Relaxed surfaces of CuGaSeS (Cc)

Miller indices refer to the conventional cell with roughly a = 7.8 Å, b = 7.8 Å, c = 6.6 Å, beta = 125.4°. A slab's termination, or an adsorbate's site, needn't be the most stable one. Unless it was free, the lattice is the bulk crystal's, which may come from another functional.

A (010) slab (6 Cu, 6 Ga, 6 S and 6 Se atoms), relaxed in r2SCAN:
24
Lattice="6.6137 0 0 -2.1467 6.3027 0 0 0 23.8856" pbc="T T F"
S -1.166 5.258 6.813
Se 3.186 2.223 7.045
Ga 0.596 6.251 7.61
Cu 5.293 3.241 7.68
Cu -1.989 6.146 8.721
S -0.013 2.125 9.092
Ga 2.146 2.981 9.071
Se 2.267 5.394 9.071
Se -1.108 5.317 10.913
S 3.25 2.201 10.968
Ga 5.454 2.894 10.962
Cu 1.151 6.222 11.08
Cu 2.224 3.071 12.806
S 2.177 5.352 12.917
Ga 4.381 6.045 12.923
Se -0.035 2.166 12.972
Se 3.341 2.243 14.814
S -1.086 5.277 14.793
Ga 1.073 6.132 14.814
Cu -0.916 2.995 15.165
Cu 6.366 0.089 16.205
Ga 1.67 3.1 16.275
Se 2.113 5.374 16.84
S -0.092 2.107 17.073

A (010) slab (6 Cu, 6 Ga, 6 S and 6 Se atoms), relaxed in r2SCAN:
24
Lattice="6.6137 0 0 -2.1467 6.3027 0 0 0 24.0353" pbc="T T F"
Se 2.149 5.359 6.793
S -0.077 2.23 7.263
Cu 6.165 0.067 7.715
Ga 1.864 3.295 7.771
Cu 1.346 6 8.97
S 3.258 2.078 9.084
Ga 5.395 2.926 9.105
Se -1.049 5.337 9.167
Cu 2.192 3.041 10.863
S 2.232 5.334 11
Se -0.07 2.204 11.125
Ga 4.416 6.085 11.152
Se 3.237 2.204 12.91
Ga 1.109 6.085 12.883
S -1.075 5.334 13.036
Cu 5.499 3.041 13.173
Ga 2.088 2.926 14.93
Se 2.258 5.337 14.868
S -0.048 2.078 14.951
Cu -1.961 6 15.066
Cu 2.858 0.067 16.32
Ga 5.171 3.295 16.264
S 3.23 2.23 16.772
Se -1.158 5.359 17.242

A (20-1) slab (6 Cu, 6 Ga, 6 S and 6 Se atoms), relaxed in r2SCAN with the first 8 atoms held:
24
Lattice="6.6366 0 0 -2.1382 6.2827 0 0 0 23.949" pbc="T T F"
Ga 0.517 0.764 10.932
Se 2.777 1.608 10.996
S 5.02 4.735 10.981
Cu 2.857 4.04 11.085
Se 6.053 1.573 12.928
Ga -0.513 3.984 12.864
S 1.678 4.725 12.912
Cu 3.777 0.714 13.017
Se -1.494 4.747 6.769
S 2.846 1.578 7.162
Ga 3.273 3.752 7.646
Cu 0.857 0.616 7.671
Cu -0.813 3.934 8.934
Ga 3.909 0.773 9.006
S 6.063 1.606 9.074
Se 1.612 4.663 9.084
S 2.664 1.571 14.842
Ga 2.733 3.884 14.808
Se 4.973 4.809 14.813
Cu 0.405 0.988 15.117
Ga 4.243 0.69 16.214
Cu -0.291 3.573 16.262
Se 1.729 4.695 16.837
S 6.045 1.572 17.063

A (11-1) slab (6 Cu, 6 Ga, 6 S and 6 Se atoms), relaxed in r2SCAN with the first 8 atoms held:
24
Lattice="5.4632 0 0 -2.7052 6.0602 0 0 0 28.0114" pbc="T T F"
Cu -0.52 1.466 11.934
S 0.849 5.78 12.397
Cu 2.058 3.95 13.002
S 0.852 2.121 13.627
Ga 2.207 0.327 14.17
Se -1.904 4.532 14.828
Ga -0.45 2.707 15.441
Se 3.584 0.864 16.077
S 3.288 2.165 7.307
Cu -0.584 3.459 7.846
Cu 4.5 0.69 8.437
S 0.924 4.653 8.791
Ga 2.302 2.793 9.229
Se 0.825 0.973 9.956
Ga -0.464 5.18 10.589
Se 3.575 3.344 11.228
Cu 2.228 5.029 16.816
S 0.838 3.274 17.271
Cu 2.141 1.52 17.932
S -1.761 5.683 18.41
Ga -0.498 3.805 19.099
Ga 4.622 0.012 19.697
Se 3.505 2.065 19.863
Se 0.892 4.406 20.921

A (110) slab (6 Cu, 6 Ga, 6 S and 6 Se atoms), relaxed in r2SCAN with the first 10 atoms held:
24
Lattice="5.4632 0 0 -2.7038 6.0357 0 0 0 28.2163" pbc="T T F"
Se 0.824 0.276 11.378
Cu -0.7 2.073 11.954
Se 0.801 3.89 12.566
Cu -0.518 5.778 13.325
S 3.557 1.494 13.799
Ga 2.255 3.303 14.4
S -1.908 5.117 15.006
Ga 4.912 0.87 15.566
Se 0.826 2.724 16.262
Cu -0.698 4.521 16.838
Se 1.135 1.56 7.378
Cu 4.94 0.184 7.981
Cu -0.253 2.919 8.714
S 0.758 5.016 8.955
Ga 2.148 0.881 9.422
S 3.525 2.646 10.127
Ga 2.21 4.464 10.69
Se 3.513 0.306 17.457
Cu 2.122 2.145 18.266
S 3.489 3.938 18.629
Ga 2.233 5.806 19.353
Ga -0.176 3.489 19.904
S 0.816 1.5 20.007
Se 0.849 5.136 21.157
